Relaxed structures from a DFT study of gaseous Al(SiH3)Cl; name: chloro(silyl)aluminium

They can include metastable forms and fragments. An ion may have rearranged or come apart. Learned potentials proposed many of the starting structures.

The neutral form of Al(SiH3)Cl (1 Al, 1 Cl, 3 H and 1 Si atoms, doublet), relaxed in ωB97X-D3(BJ):
6
pbc="F F F"
Al -0.246 -1.78 -0.053
Si -0.34 0.685 -0.127
H -0.064 1.236 1.227
H 0.688 1.196 -1.071
H -1.673 1.167 -0.571
Cl 1.635 -2.504 0.596

The cation of Al(SiH3)Cl (1 Al, 1 Cl, 3 H and 1 Si atoms, charge +1, singlet), relaxed in ωB97X-D3(BJ):
6
pbc="F F F"
Al 0.751 -1.227 0.274
Si -0.506 0.827 -0.185
H -0.49 1.524 1.114
H 0.286 1.471 -1.248
H -1.825 0.322 -0.607
Cl 1.784 -2.917 0.651

The anion of Al(SiH3)Cl (1 Al, 1 Cl, 3 H and 1 Si atoms, charge -1, singlet), relaxed in ωB97X-D3(BJ):
6
pbc="F F F"
Al -0.398 -2.041 -0.099
Si -0.358 0.539 -0.128
H -0.044 1.194 1.196
H 0.665 1.153 -1.052
H -1.624 1.259 -0.541
Cl 1.758 -2.103 0.624
